Relaxed crystal structures

La2HfTiO4N2 (P21), relaxed in r2SCAN:
{"group": "P2_1", "cell": {"a": 5.672, "b": 5.7, "c": 8.12, "beta": 90.17}, "sites": [["La", "2a", 0.7432, 0.035, 0.0028], ["La", "2a", 0.7499, 0.9777, 0.5009], ["Ti", "2a", 0.7413, 0.5011, 0.7618], ["Hf", "2a", 0.2505, 0.0165, 0.7537], ["N", "2a", 0.4727, 0.3107, 0.781], ["N", "2a", 0.8262, 0.5006, 0.9927], ["O", "2a", 0.0412, 0.7217, 0.6997], ["O", "2a", 0.9617, 0.232, 0.7014], ["O", "2a", 0.5504, 0.8027, 0.7809], ["O", "2a", 0.6745, 0.5375, 0.5034]]}

La2HfTiO4N2 (Pc), relaxed in r2SCAN:
{"group": "Pn", "cell": {"a": 5.67, "b": 5.7, "c": 8.153, "beta": 90.02}, "sites": [["La", "2a", 0.992, 0.7719, 0.25], ["La", "2a", 0.0026, 0.7163, 0.7478], ["Ti", "2a", 0.9868, 0.2416, 0.0131], ["Hf", "2a", 0.4997, 0.7572, -0.0078], ["N", "2a", 0.7135, 0.0473, 0.0313], ["N", "2a", 0.0699, 0.2421, 0.2356], ["O", "2a", 0.2743, 0.4602, 0.9471], ["O", "2a", 0.2031, 0.9696, 0.9497], ["O", "2a", 0.7873, 0.5364, 0.0334], ["O", "2a", 0.9115, 0.2808, 0.7417]]}

La2TiTaO3N3 (Pc), relaxed in r2SCAN:
{"group": "Pn", "cell": {"a": 5.689, "b": 5.693, "c": 7.931, "beta": 89.92}, "sites": [["La", "2a", 0.994, 0.7486, 0.25], ["La", "2a", 0.0054, 0.725, 0.7509], ["Ti", "2a", 1.0024, 0.2322, 0.0108], ["Ta", "2a", 0.5002, 0.7712, 0.9935], ["N", "2a", 0.7314, 0.017, 0.0383], ["N", "2a", 0.0634, 0.2599, 0.2496], ["N", "2a", 0.2264, 0.9843, 0.9661], ["O", "2a", 0.2579, 0.4799, 0.9594], ["O", "2a", 0.7563, 0.5169, 0.0438], ["O", "2a", 0.9157, 0.2831, 0.7503]]}

La3TiN4F (I4/mcm), relaxed in r2SCAN:
{"group": "I4/mcm", "cell": {"a": 6.856, "c": 11.676}, "sites": [["La", "4a", 0, 0, 0.25], ["La", "8h", 0.1628, 0.6628, 0], ["Ti", "4b", 0, 0.5, 0.25], ["F", "4c", 0, 0, 0], ["N", "16l", 0.1511, 0.6511, 0.6434]]}

La2ZrTiO4N2 (Pc), relaxed in r2SCAN:
{"group": "Pn", "cell": {"a": 5.683, "b": 5.723, "c": 8.178, "beta": 89.96}, "sites": [["La", "2a", 0.991, 0.7726, 0.25], ["La", "2a", 0.0032, 0.7135, 0.7478], ["Ti", "2a", 0.9873, 0.242, 0.0127], ["Zr", "2a", 0.4998, 0.7591, 0.9924], ["N", "2a", 0.7111, 0.0501, 0.0319], ["N", "2a", 0.0709, 0.2402, 0.2343], ["O", "2a", 0.272, 0.4582, 0.9451], ["O", "2a", 0.1988, 0.9697, 0.9477], ["O", "2a", 0.7889, 0.5369, 0.0346], ["O", "2a", 0.9073, 0.2827, 0.7424]]}

LaYTi2O4N2 (Pc), relaxed in r2SCAN:
{"group": "Pn", "cell": {"a": 5.469, "b": 5.573, "c": 7.835, "beta": 89.96}, "sites": [["La", "2a", 0.991, 0.7664, 0.25], ["Y", "2a", 0.0092, 0.6908, 0.7498], ["Ti", "2a", 0.9918, 0.239, 0.0129], ["Ti", "2a", 0.505, 0.7716, 0.9939], ["N", "2a", 0.6871, 0.047, 0.0414], ["N", "2a", 0.0791, 0.2388, 0.2443], ["O", "2a", 0.258, 0.4693, 0.9505], ["O", "2a", 0.186, 0.9515, 0.9464], ["O", "2a", 0.7649, 0.5315, 0.0353], ["O", "2a", 0.9155, 0.2878, 0.7413]]}

CaLaTi2O5N (Pc), relaxed in r2SCAN:
{"group": "Pn", "cell": {"a": 5.515, "b": 5.534, "c": 7.724, "beta": 90.21}, "sites": [["Ca", "2a", 0.993, 0.7742, 0.25], ["La", "2a", 0.0082, 0.7222, 0.7473], ["Ti", "2a", 0.9915, 0.2405, -0.0027], ["Ti", "2a", 0.5092, 0.7605, -0.002], ["N", "2a", 0.7322, 0.0222, 0.0275], ["O", "2a", 0.0722, 0.243, 0.2427], ["O", "2a", 0.2832, 0.4714, 0.9513], ["O", "2a", 0.2328, 0.9769, 0.9536], ["O", "2a", 0.7826, 0.5274, 0.0344], ["O", "2a", 0.9244, 0.2663, 0.742]]}

La2ZrTiO4N2 (P21), relaxed in r2SCAN:
{"group": "P2_1", "cell": {"a": 5.662, "b": 5.698, "c": 8.212, "beta": 90.55}, "sites": [["La", "2a", 0.7374, 1.0047, 0.2253], ["La", "2a", 0.2561, 0.492, 0.2299], ["Ti", "2a", 0.23, 0.0052, 0.0107], ["Zr", "2a", 0.2494, -0.0058, 0.4936], ["N", "2a", -0.0302, 0.7699, 0.0227], ["N", "2a", 0.2597, 0.0488, 0.2429], ["O", "2a", 0.5308, 0.1996, 0.9732], ["O", "2a", 0.0697, 0.671, 0.4708], ["O", "2a", 0.4301, 0.3095, 0.5312], ["O", "2a", 0.7296, 0.428, 0.2478]]}

La2ZrTiO4N2 (P21), relaxed in r2SCAN:
{"group": "P2_1", "cell": {"a": 5.758, "b": 5.712, "c": 8.121, "beta": 89.92}, "sites": [["La", "2a", 0.777, 0.992, 0.2455], ["La", "2a", 0.2861, 0.5047, 0.2468], ["Ti", "2a", 0.249, 0.0097, 0.0141], ["Zr", "2a", 0.2364, -0.0101, 0.5013], ["O", "2a", 0.0234, 0.7094, 0.0392], ["N", "2a", 0.2415, 0.0633, 0.2346], ["O", "2a", 0.4703, 0.2591, 0.9591], ["N", "2a", 0.062, 0.6791, 0.4575], ["O", "2a", 0.443, 0.2965, 0.5477], ["O", "2a", 0.7172, 0.4046, 0.2431]]}
